Relaxed point defects in HfTa2C3 (Immm)

Each is one defect in a periodic cell, named by the atoms that it adds and removes. Nearby atoms may have rearranged, and its site needn't be the most stable one. Unless it was free, the lattice is the bulk crystal's, which may come from another functional.

Cu in place of one Hf atom (C27CuHf8Ta18), relaxed in PBEsol:
54
Lattice="9.5173 0 0 -4.7587 4.762 6.7341 4.7587 -4.762 6.7341" pbc="T T T"
Cu 0.34 0.02 0.206
Ta 1.568 -1.565 2.218
Ta 4.76 -1.57 2.247
C 3.169 0.002 2.239
C 6.346 0.002 2.239
C 9.508 0.001 2.244
Ta 1.57 1.571 2.222
Ta 4.76 1.574 2.247
C 4.757 -1.619 4.489
C 7.929 -1.623 4.487
C 11.102 -1.621 4.486
Hf -0.001 0.003 4.492
Hf 3.171 0.002 4.486
Hf 6.344 0.002 4.486
C -1.588 1.629 4.487
C 1.585 1.626 4.485
C 4.757 1.623 4.488
C 3.157 -3.116 6.727
C 6.363 -3.106 6.727
C 9.519 -3.143 6.732
Ta 1.561 -1.553 6.733
Ta 4.747 -1.61 6.729
Ta 7.952 -1.56 6.734
C 3.17 0.001 6.732
C 6.345 0.002 6.733
C 9.506 0.001 6.729
Ta 1.562 1.558 6.732
Ta 4.748 1.615 6.729
Ta 7.953 1.564 6.734
C 0.001 3.148 6.732
C 3.157 3.119 6.728
C 6.359 3.115 6.728
Ta 12.703 -3.198 8.936
Ta 3.185 3.201 8.937
C 4.757 -1.62 8.974
C 7.929 -1.622 8.977
C 11.102 -1.621 8.978
Hf -0.001 0.003 8.97
Hf 3.169 0.002 8.977
Hf 6.343 0.003 8.978
C -1.588 1.627 8.977
C 1.585 1.625 8.979
C 4.757 1.624 8.974
Ta 4.757 -1.569 11.217
C 3.168 0.002 11.225
C 6.345 0.003 11.223
C 9.507 0.002 11.241
Ta 1.559 1.559 11.25
Ta 4.758 1.574 11.218
Ta 1.559 -1.554 11.251
Ta 7.952 -1.553 11.261
Ta 7.952 1.557 11.261
Hf 3.16 0.001 13.464
Hf 6.385 0.002 13.465

Cu in place of one Ta atom (C27CuHf9Ta17), relaxed in PBEsol:
54
Lattice="9.5173 0 0 -4.7587 4.762 6.7341 4.7587 -4.762 6.7341" pbc="T T T"
Ta 1.59 -1.576 2.248
Ta 7.936 -1.576 2.248
C 3.176 -0.004 2.247
C 6.35 -0.004 2.247
C 9.522 -0.006 2.243
Ta 4.763 1.565 2.242
C 4.763 -1.656 4.419
Ta 3.194 -3.178 4.52
Ta 6.333 -3.178 4.52
C 7.935 -1.626 4.487
C 11.109 -1.626 4.487
Hf 0.005 -0.004 4.488
Hf 3.193 -0.028 4.506
Hf 6.333 -0.028 4.506
C -1.584 1.616 4.488
C 1.594 1.616 4.488
C 4.763 1.613 4.491
Ta 0.005 3.181 4.502
Hf 4.763 -4.722 6.731
C 6.384 -3.169 6.728
C 12.66 -3.169 6.728
C 9.522 -3.144 6.733
Ta 1.622 -1.59 6.732
Ta 7.904 -1.591 6.732
C 0.005 -0.005 6.733
C 3.121 0.043 6.733
C 6.405 0.043 6.733
Ta -1.572 1.589 6.734
Ta 1.581 1.589 6.733
Ta 4.763 1.574 6.73
C 0.005 3.135 6.726
C 3.181 3.138 6.733
C 6.345 3.139 6.733
Hf -1.569 4.743 6.732
Hf 1.578 4.744 6.732
Cu 4.764 -1.193 6.928
Ta 3.187 -3.182 8.945
Ta 6.339 -3.183 8.945
C 4.763 -1.647 9.036
C 7.935 -1.626 8.978
C 11.109 -1.626 8.977
Hf 3.182 -0.015 8.97
Hf 6.345 -0.015 8.97
Hf 9.522 -0.007 8.977
C -1.582 1.617 8.974
C 1.591 1.617 8.974
C 4.763 1.618 8.977
Ta 0.005 3.179 8.955
Ta 1.589 -1.58 11.217
Ta 7.938 -1.58 11.217
C 3.177 -0.005 11.22
C 6.35 -0.005 11.22
C 9.522 -0.008 11.221
Ta 4.763 1.57 11.226

Cu in place of one C atom (C26CuHf9Ta18), relaxed in PBEsol:
54
Lattice="9.5173 0 0 -4.7587 4.762 6.7341 4.7587 -4.762 6.7341" pbc="T T T"
Ta 1.591 -1.58 2.234
C 6.349 0.002 2.23
Ta 4.75 -1.584 2.27
Ta 7.949 -1.584 2.27
C 0.008 0.002 2.252
C 3.173 0.002 2.253
Ta -1.568 1.589 2.27
Ta 4.75 1.589 2.27
Hf 6.349 0.003 4.356
Ta 6.35 -3.177 4.504
C 4.761 -1.619 4.493
C 7.938 -1.619 4.493
C 11.108 -1.617 4.486
Hf -0.003 0.003 4.499
Hf 3.184 0.002 4.499
C -1.579 1.624 4.492
C 1.591 1.622 4.485
C 4.761 1.624 4.493
Ta -3.168 3.182 4.504
Hf 4.775 -4.759 6.736
Hf 7.924 -4.759 6.736
Hf 11.108 -4.759 6.736
C 9.548 -3.163 6.736
C 12.668 -3.163 6.736
C 6.35 -3.143 6.736
Ta 4.638 -1.699 6.736
Ta 8.062 -1.7 6.736
Ta 1.591 -1.551 6.736
C 0.006 0.003 6.736
C 3.177 0.002 6.736
Cu 6.35 0.003 6.736
Ta 1.591 1.556 6.736
Ta -1.456 1.705 6.736
Ta 4.637 1.705 6.736
C 6.35 3.149 6.736
C 0.031 3.168 6.736
C 3.151 3.169 6.736
Ta 6.35 -3.177 8.968
C 4.761 -1.619 8.979
C 7.938 -1.619 8.979
C 11.108 -1.617 8.986
Hf -0.003 0.003 8.973
Hf 3.184 0.003 8.973
C -1.579 1.625 8.979
C 1.591 1.622 8.986
C 4.761 1.624 8.979
Hf 6.349 0.003 9.116
Ta 4.75 -1.584 11.201
Ta 7.949 -1.584 11.202
C 0.008 0.002 11.219
C 3.173 0.003 11.219
C 6.349 0.002 11.242
Ta -1.568 1.589 11.201
Ta 4.75 1.589 11.201
